Relaxed surfaces of Mn3Sn (P63/mmc)

Miller indices refer to the conventional cell with roughly a = 5.7 Å, c = 4.5 Å. A slab's termination, or an adsorbate's site, needn't be the most stable one. Unless it was free, the lattice is the bulk crystal's, which may come from another functional.

A (10-10) slab (12 Mn and 4 Sn atoms, net moment 0.5 μB), relaxed in r2SCAN with the first 8 atoms held:
16
Lattice="4.6212 0 0 0 5.7223 0 0 0 22.6215" pbc="T T F"
Sn 1.155 0 5.775
Mn 1.155 2.861 6.171
Mn 3.466 1.46 6.712
Mn 3.466 4.262 6.712
Mn 1.155 1.461 8.369
Mn 1.155 4.261 8.369
Sn 3.466 0 9.236
Mn 3.466 2.861 9.239
Sn 1.155 2.861 10.9
Mn 1.155 0 10.987
Mn 3.466 1.384 11.739
Mn 3.466 4.339 11.739
Mn 1.155 1.382 13.415
Mn 1.155 4.341 13.415
Mn 3.466 0 14.24
Sn 3.466 2.861 14.332

A (10-10) slab (12 Mn and 4 Sn atoms, net moment 0.7 μB), relaxed in r2SCAN with the first 8 atoms held:
16
Lattice="4.6212 0 0 0 5.7223 0 0 0 22.6215" pbc="T T F"
Sn 3.466 2.861 5.773
Mn 3.466 0 5.854
Mn 1.155 1.379 6.711
Mn 1.155 4.344 6.711
Mn 3.466 1.37 8.345
Mn 3.466 4.352 8.345
Mn 1.155 0 9.169
Sn 1.155 2.861 9.239
Sn 3.466 0 10.903
Mn 3.466 2.861 10.947
Mn 1.155 1.43 11.691
Mn 1.155 4.293 11.691
Mn 3.466 1.45 13.426
Mn 3.466 4.272 13.426
Mn 1.155 2.861 13.834
Sn 1.155 0 14.311

A (10-10) slab with H added as an adsorbate (1 H, 24 Mn and 8 Sn atoms, net moment 2 μB), relaxed in r2SCAN with the first 16 atoms held:
33
Lattice="4.6212 5.7223 0 -4.6212 5.7223 0 0 0 22.6215" pbc="T T F"
Sn -1.155 2.861 5.773
Sn -1.155 8.583 5.773
Mn -1.155 5.722 5.854
Mn 3.466 5.722 5.854
Mn -3.466 4.344 6.711
Mn 1.155 4.344 6.711
Mn -3.466 7.101 6.711
Mn 1.155 7.101 6.711
Mn -1.155 4.352 8.345
Mn 3.466 4.352 8.345
Mn -1.155 7.092 8.345
Mn 3.466 7.092 8.345
Sn 1.155 2.861 9.239
Mn -3.466 5.722 9.169
Mn 1.155 5.722 9.169
Sn 1.155 8.583 9.239
Mn -1.155 2.861 10.919
Sn -1.155 5.722 10.91
Sn 3.466 5.723 10.91
Mn -1.155 8.583 10.903
Mn 1.155 1.439 11.708
Mn 1.155 4.284 11.708
Mn 1.156 7.161 11.708
Mn 1.156 10.006 11.708
Mn -1.155 1.469 13.413
Mn -1.155 4.254 13.413
Mn -1.155 7.172 13.374
Mn -1.155 9.995 13.374
Mn 1.159 2.861 13.936
Mn 1.151 8.583 13.936
Sn -3.466 5.722 14.295
Sn 1.155 5.722 14.295
H -1.155 8.582 14.479

A (10-10) slab with H added as an adsorbate (1 H, 24 Mn and 8 Sn atoms, net moment 1.9 μB), relaxed in r2SCAN with the first 16 atoms held:
33
Lattice="4.6212 5.7223 0 -4.6212 5.7223 0 0 0 22.6215" pbc="T T F"
Sn -1.155 2.861 5.773
Sn -1.155 8.583 5.773
Mn -1.155 5.722 5.854
Mn 3.466 5.722 5.854
Mn -3.466 4.344 6.711
Mn 1.155 4.344 6.711
Mn -3.466 7.101 6.711
Mn 1.155 7.101 6.711
Mn -1.155 4.352 8.345
Mn 3.466 4.352 8.345
Mn -1.155 7.092 8.345
Mn 3.466 7.092 8.345
Sn 1.155 2.861 9.239
Mn -3.466 5.722 9.169
Mn 1.155 5.722 9.169
Sn 1.155 8.583 9.239
Mn -1.152 2.861 10.898
Sn -1.155 5.723 10.905
Sn 3.466 5.721 10.905
Mn -1.16 8.583 10.914
Mn 1.154 1.43 11.707
Mn 1.154 4.293 11.707
Mn 1.157 7.17 11.719
Mn 1.157 9.997 11.719
Mn -1.151 1.454 13.374
Mn -1.151 4.268 13.374
Mn -1.128 7.187 13.406
Mn -1.128 9.98 13.406
Mn 1.199 2.861 13.891
Mn 1.175 8.583 14.018
Sn -3.459 5.739 14.306
Sn 1.162 5.706 14.306
H -1.455 2.861 14.472

A (10-10) slab with H added as an adsorbate (1 H, 24 Mn and 8 Sn atoms, net moment 0.4 μB), relaxed in r2SCAN with the first 16 atoms held:
33
Lattice="4.6212 5.7223 0 -4.6212 5.7223 0 0 0 22.6215" pbc="T T F"
Sn -3.466 5.722 5.775
Sn 1.155 5.722 5.775
Mn 1.155 2.861 6.171
Mn 1.155 8.583 6.171
Mn -1.155 1.46 6.712
Mn -1.155 4.262 6.712
Mn -1.155 7.182 6.712
Mn -1.155 9.985 6.712
Mn 1.155 1.461 8.369
Mn 1.155 4.261 8.369
Mn 1.155 7.183 8.369
Mn 1.155 9.984 8.369
Mn -1.155 2.861 9.239
Sn -1.155 5.722 9.236
Sn 3.466 5.722 9.236
Mn -1.155 8.583 9.239
Sn 1.154 2.861 10.905
Sn 1.154 8.584 10.905
Mn -3.466 5.722 10.974
Mn 1.157 5.722 10.965
Mn -1.159 4.336 11.723
Mn 3.459 4.343 11.75
Mn -1.159 7.109 11.723
Mn 3.459 7.102 11.75
Mn -3.457 4.338 13.397
Mn 1.145 4.323 13.393
Mn -3.457 7.106 13.397
Mn 1.145 7.121 13.393
Mn -1.146 5.722 14.198
Mn 3.539 5.722 14.225
Sn -1.163 2.854 14.309
Sn -1.163 8.591 14.309
H 0.736 5.722 14.526

A (10-10) slab with N added as an adsorbate (24 Mn, 1 N and 8 Sn atoms, net moment 0.8 μB), relaxed in r2SCAN with the first 16 atoms held:
33
Lattice="4.6212 5.7223 0 -4.6212 5.7223 0 0 0 22.6215" pbc="T T F"
Sn -3.466 5.722 5.775
Sn 1.155 5.722 5.775
Mn 1.155 2.861 6.171
Mn 1.155 8.583 6.171
Mn -1.155 1.46 6.712
Mn -1.155 4.262 6.712
Mn -1.155 7.182 6.712
Mn -1.155 9.985 6.712
Mn 1.155 1.461 8.369
Mn 1.155 4.261 8.369
Mn 1.155 7.183 8.369
Mn 1.155 9.984 8.369
Mn -1.155 2.861 9.239
Sn -1.155 5.722 9.236
Sn 3.466 5.722 9.236
Mn -1.155 8.583 9.239
Sn 1.155 2.845 10.873
Sn 1.155 8.599 10.873
Mn -3.466 5.722 10.978
Mn 1.155 5.722 10.974
Mn -1.184 4.338 11.744
Mn 3.495 4.338 11.744
Mn -1.184 7.106 11.744
Mn 3.495 7.106 11.744
Mn 1.155 4.199 13.283
Mn 1.155 7.246 13.284
Mn -3.466 4.4 13.477
Mn -3.466 7.044 13.477
Sn -1.155 2.861 14.288
Mn -0.883 5.722 14.257
Mn 3.194 5.722 14.257
Sn -1.155 8.584 14.288
N 1.155 5.722 14.4

A (10-10) slab with N added as an adsorbate (24 Mn, 1 N and 8 Sn atoms, net moment 2.2 μB), relaxed in r2SCAN with the first 16 atoms held:
33
Lattice="4.6212 5.7223 0 -4.6212 5.7223 0 0 0 22.6215" pbc="T T F"
Sn -1.155 2.861 5.773
Sn -1.155 8.583 5.773
Mn -1.155 5.722 5.854
Mn 3.466 5.722 5.854
Mn -3.466 4.344 6.711
Mn 1.155 4.344 6.711
Mn -3.466 7.101 6.711
Mn 1.155 7.101 6.711
Mn -1.155 4.352 8.345
Mn 3.466 4.352 8.345
Mn -1.155 7.092 8.345
Mn 3.466 7.092 8.345
Sn 1.155 2.861 9.239
Mn -3.466 5.722 9.169
Mn 1.155 5.722 9.169
Sn 1.155 8.583 9.239
Mn -1.155 2.861 10.874
Sn -1.156 5.736 10.884
Sn 3.465 5.709 10.884
Mn -1.157 8.583 10.883
Mn 1.176 4.273 11.763
Mn -3.445 7.172 11.763
Mn 1.133 7.174 11.763
Mn 1.133 9.993 11.763
Mn -1.156 4.35 13.267
Mn 3.465 7.094 13.267
Mn -1.155 7.243 13.415
Mn -1.155 9.924 13.415
Mn 0.84 2.861 14.241
Mn 1.47 8.583 14.245
Sn -3.466 5.722 14.32
Sn 1.155 5.723 14.32
N -1.155 2.861 14.397

A (10-10) slab (24 Mn and 8 Sn atoms, net moment 1.3 μB), relaxed in r2SCAN with the first 16 atoms held:
32
Lattice="4.6212 5.7223 0 -4.6212 5.7223 0 0 0 22.6215" pbc="T T F"
Sn -1.155 2.861 5.773
Sn -1.155 8.583 5.773
Mn -1.155 5.722 5.854
Mn 3.466 5.722 5.854
Mn -3.466 4.344 6.711
Mn 1.155 4.344 6.711
Mn -3.466 7.101 6.711
Mn 1.155 7.101 6.711
Mn -1.155 4.352 8.345
Mn 3.466 4.352 8.345
Mn -1.155 7.092 8.345
Mn 3.466 7.092 8.345
Sn 1.155 2.861 9.239
Mn -3.466 5.722 9.169
Mn 1.155 5.722 9.169
Sn 1.155 8.583 9.239
Mn -1.155 2.861 10.944
Sn -1.156 5.723 10.899
Sn 3.465 5.722 10.899
Mn -1.157 8.583 10.945
Mn -3.467 4.296 11.695
Mn 1.154 4.298 11.694
Mn -3.467 7.147 11.694
Mn 1.155 7.149 11.695
Mn -1.156 1.451 13.419
Mn -1.156 4.271 13.419
Mn -1.155 7.174 13.42
Mn -1.155 9.992 13.42
Mn 1.154 2.861 13.831
Mn 1.157 8.583 13.835
Sn -3.466 5.722 14.31
Sn 1.155 5.723 14.31

A (10-10) slab with H added as an adsorbate (1 H, 24 Mn and 8 Sn atoms, net moment 0.9 μB), relaxed in RPBE with the first 16 atoms held:
33
Lattice="4.5734 5.5874 0 -4.5734 5.5874 0 0 0 22.5155" pbc="T T F"
Sn -3.43 5.587 5.725
Sn 1.143 5.587 5.725
Mn 1.143 2.794 6.366
Mn 1.143 8.381 6.366
Mn -1.143 4.199 6.707
Mn 3.43 4.199 6.707
Mn -1.143 6.976 6.707
Mn 3.43 6.976 6.707
Mn 1.143 1.446 8.328
Mn 1.143 4.141 8.328
Mn 1.143 7.034 8.328
Mn 1.143 9.729 8.328
Mn -1.143 2.794 9.197
Sn -1.143 5.587 9.186
Sn 3.43 5.587 9.186
Mn -1.143 8.381 9.197
Sn 1.143 2.787 10.819
Sn 1.143 8.387 10.819
Mn -3.433 5.587 10.951
Mn 1.146 5.587 10.967
Mn -1.14 4.236 11.681
Mn 3.43 4.237 11.693
Mn -1.14 6.938 11.681
Mn 3.43 6.938 11.693
Mn 1.13 4.223 13.24
Mn 1.13 6.952 13.24
Mn -3.438 4.251 13.255
Mn -3.438 6.924 13.255
Mn -1.161 5.587 14.051
Mn 3.364 5.587 14.069
Sn -1.15 2.795 14.158
Sn -1.15 8.38 14.158
H -3.031 5.587 14.411

A (10-10) slab with H added as an adsorbate (1 H, 24 Mn and 8 Sn atoms, net moment 1 μB), relaxed in RPBE with the first 16 atoms held:
33
Lattice="4.5734 5.5874 0 -4.5734 5.5874 0 0 0 22.5155" pbc="T T F"
Sn -3.43 5.587 5.725
Sn 1.143 5.587 5.725
Mn 1.143 2.794 6.366
Mn 1.143 8.381 6.366
Mn -1.143 4.199 6.707
Mn 3.43 4.199 6.707
Mn -1.143 6.976 6.707
Mn 3.43 6.976 6.707
Mn 1.143 1.446 8.328
Mn 1.143 4.141 8.328
Mn 1.143 7.034 8.328
Mn 1.143 9.729 8.328
Mn -1.143 2.794 9.197
Sn -1.143 5.587 9.186
Sn 3.43 5.587 9.186
Mn -1.143 8.381 9.197
Sn 1.143 2.796 10.817
Sn 1.143 8.379 10.817
Mn 1.143 5.587 10.943
Mn -3.43 5.587 10.974
Mn -1.148 4.238 11.691
Mn 3.434 4.238 11.691
Mn -1.148 6.937 11.691
Mn 3.434 6.937 11.691
Mn 1.143 4.245 13.225
Mn 1.143 6.929 13.225
Mn -3.43 4.228 13.261
Mn -3.43 6.947 13.261
Mn -1.121 5.587 14.082
Mn 3.408 5.587 14.082
Sn -1.143 2.794 14.158
Sn -1.143 8.381 14.158
H 1.143 5.587 14.415

A (10-10) slab with H added as an adsorbate (1 H, 24 Mn and 8 Sn atoms, net moment 3 μB), relaxed in RPBE with the first 16 atoms held:
33
Lattice="4.5734 5.5874 0 -4.5734 5.5874 0 0 0 22.5155" pbc="T T F"
Sn -1.143 2.794 5.824
Sn -1.143 8.381 5.824
Mn -1.143 5.587 5.92
Mn 3.43 5.587 5.92
Mn -3.43 4.232 6.759
Mn 1.143 4.232 6.759
Mn -3.43 6.942 6.759
Mn 1.143 6.942 6.759
Mn -1.143 4.258 8.299
Mn 3.43 4.258 8.299
Mn -1.143 6.917 8.299
Mn 3.43 6.917 8.299
Mn -3.43 5.587 9.062
Mn 1.143 5.587 9.062
Sn 1.143 2.794 9.197
Sn 1.143 8.381 9.197
Sn -1.143 5.587 10.833
Sn 3.43 5.587 10.833
Mn -1.143 2.794 10.901
Mn -1.143 8.381 10.867
Mn 1.144 1.417 11.615
Mn 1.144 4.17 11.615
Mn 1.143 7.005 11.615
Mn 1.143 9.757 11.615
Mn -1.143 4.199 13.302
Mn -1.143 6.991 13.296
Mn 3.43 6.976 13.302
Mn -1.143 9.772 13.296
Mn 1.136 2.794 13.609
Mn 1.151 8.381 13.609
Sn -3.43 5.587 14.205
Sn 1.143 5.587 14.205
H -1.143 8.382 14.377

A (10-10) slab with C added as an adsorbate (1 C, 24 Mn and 8 Sn atoms, net moment 1.3 μB), relaxed in r2SCAN with the first 16 atoms held:
33
Lattice="4.6212 5.7223 0 -4.6212 5.7223 0 0 0 22.6215" pbc="T T F"
Sn -3.466 5.722 5.775
Sn 1.155 5.722 5.775
Mn 1.155 2.861 6.171
Mn 1.155 8.583 6.171
Mn -1.155 1.46 6.712
Mn -1.155 4.262 6.712
Mn -1.155 7.182 6.712
Mn -1.155 9.985 6.712
Mn 1.155 1.461 8.369
Mn 1.155 4.261 8.369
Mn 1.155 7.183 8.369
Mn 1.155 9.984 8.369
Mn -1.155 2.861 9.239
Sn -1.155 5.722 9.236
Sn 3.466 5.722 9.236
Mn -1.155 8.583 9.239
Sn 1.155 2.848 10.869
Sn 1.155 8.597 10.869
Mn -3.466 5.722 10.967
Mn 1.155 5.722 10.992
Mn -1.179 4.339 11.741
Mn 3.49 4.339 11.741
Mn -1.179 7.105 11.741
Mn 3.49 7.105 11.741
Mn 1.155 4.176 13.324
Mn 1.155 7.268 13.324
Mn -3.466 4.405 13.468
Mn -3.466 7.039 13.468
Mn -0.871 5.722 14.248
Mn 3.181 5.722 14.248
Sn -1.155 2.861 14.281
Sn -1.155 8.583 14.281
C 1.155 5.723 14.412

A (10-10) slab (24 Mn and 8 Sn atoms, net moment 0.8 μB), relaxed in r2SCAN with the first 16 atoms held:
32
Lattice="4.6212 5.7223 0 -4.6212 5.7223 0 0 0 22.6215" pbc="T T F"
Sn -3.466 5.722 5.775
Sn 1.155 5.722 5.775
Mn 1.155 2.861 6.171
Mn 1.155 8.583 6.171
Mn -1.155 1.46 6.712
Mn -1.155 4.262 6.712
Mn -1.155 7.182 6.712
Mn -1.155 9.985 6.712
Mn 1.155 1.461 8.369
Mn 1.155 4.261 8.369
Mn 1.155 7.183 8.369
Mn 1.155 9.984 8.369
Mn -1.155 2.861 9.239
Sn -1.155 5.722 9.236
Sn 3.466 5.722 9.236
Mn -1.155 8.583 9.239
Sn 1.155 2.861 10.898
Sn 1.155 8.584 10.898
Mn -3.466 5.722 10.986
Mn 1.155 5.722 10.977
Mn -1.157 4.338 11.738
Mn 3.468 4.338 11.738
Mn -1.157 7.107 11.738
Mn 3.468 7.107 11.738
Mn -3.466 4.343 13.415
Mn 1.155 4.34 13.391
Mn -3.466 7.101 13.415
Mn 1.155 7.105 13.391
Mn -1.145 5.722 14.244
Mn 3.456 5.722 14.244
Sn -1.155 2.861 14.326
Sn -1.155 8.583 14.326

A (10-10) slab with O added as an adsorbate (24 Mn, 1 O and 8 Sn atoms, net moment 1.9 μB), relaxed in r2SCAN with the first 16 atoms held:
33
Lattice="4.6212 5.7223 0 -4.6212 5.7223 0 0 0 22.6215" pbc="T T F"
Sn -1.155 2.861 5.773
Sn -1.155 8.583 5.773
Mn -1.155 5.722 5.854
Mn 3.466 5.722 5.854
Mn -3.466 4.344 6.711
Mn 1.155 4.344 6.711
Mn -3.466 7.101 6.711
Mn 1.155 7.101 6.711
Mn -1.155 4.352 8.345
Mn 3.466 4.352 8.345
Mn -1.155 7.092 8.345
Mn 3.466 7.092 8.345
Sn 1.155 2.861 9.239
Mn -3.466 5.722 9.169
Mn 1.155 5.722 9.169
Sn 1.155 8.583 9.239
Mn -1.155 2.861 10.879
Sn -1.156 5.735 10.891
Sn 3.466 5.71 10.891
Mn -1.156 8.583 10.893
Mn 1.17 1.449 11.751
Mn 1.17 4.273 11.751
Mn 1.14 7.173 11.751
Mn 1.14 9.994 11.751
Mn -1.156 4.378 13.286
Mn 3.465 7.067 13.286
Mn -1.155 7.246 13.415
Mn -1.155 9.921 13.415
Mn 0.9 2.861 14.172
Mn 1.409 8.583 14.175
Sn -3.466 5.722 14.326
Sn 1.155 5.722 14.326
O -1.157 2.861 14.481

A (10-10) slab with O added as an adsorbate (24 Mn, 1 O and 8 Sn atoms, net moment 0.3 μB), relaxed in r2SCAN with the first 16 atoms held:
33
Lattice="4.6212 5.7223 0 -4.6212 5.7223 0 0 0 22.6215" pbc="T T F"
Sn -3.466 5.722 5.775
Sn 1.155 5.722 5.775
Mn 1.155 2.861 6.171
Mn 1.155 8.583 6.171
Mn -1.155 1.46 6.712
Mn -1.155 4.262 6.712
Mn -1.155 7.182 6.712
Mn -1.155 9.985 6.712
Mn 1.155 1.461 8.369
Mn 1.155 4.261 8.369
Mn 1.155 7.183 8.369
Mn 1.155 9.984 8.369
Mn -1.155 2.861 9.239
Sn -1.155 5.722 9.236
Sn 3.466 5.722 9.236
Mn -1.155 8.583 9.239
Sn 1.156 2.85 10.888
Sn 1.156 8.595 10.888
Mn -3.464 5.722 10.986
Mn 1.157 5.722 10.98
Mn -1.18 4.338 11.736
Mn 3.492 4.338 11.735
Mn -1.18 7.107 11.736
Mn 3.492 7.106 11.735
Mn 1.156 4.178 13.298
Mn 1.156 7.266 13.298
Mn -3.467 4.395 13.468
Mn -3.467 7.049 13.468
Mn -0.956 5.722 14.243
Mn 3.268 5.722 14.243
Sn -1.155 2.861 14.278
Sn -1.155 8.583 14.278
O 1.157 5.722 14.489
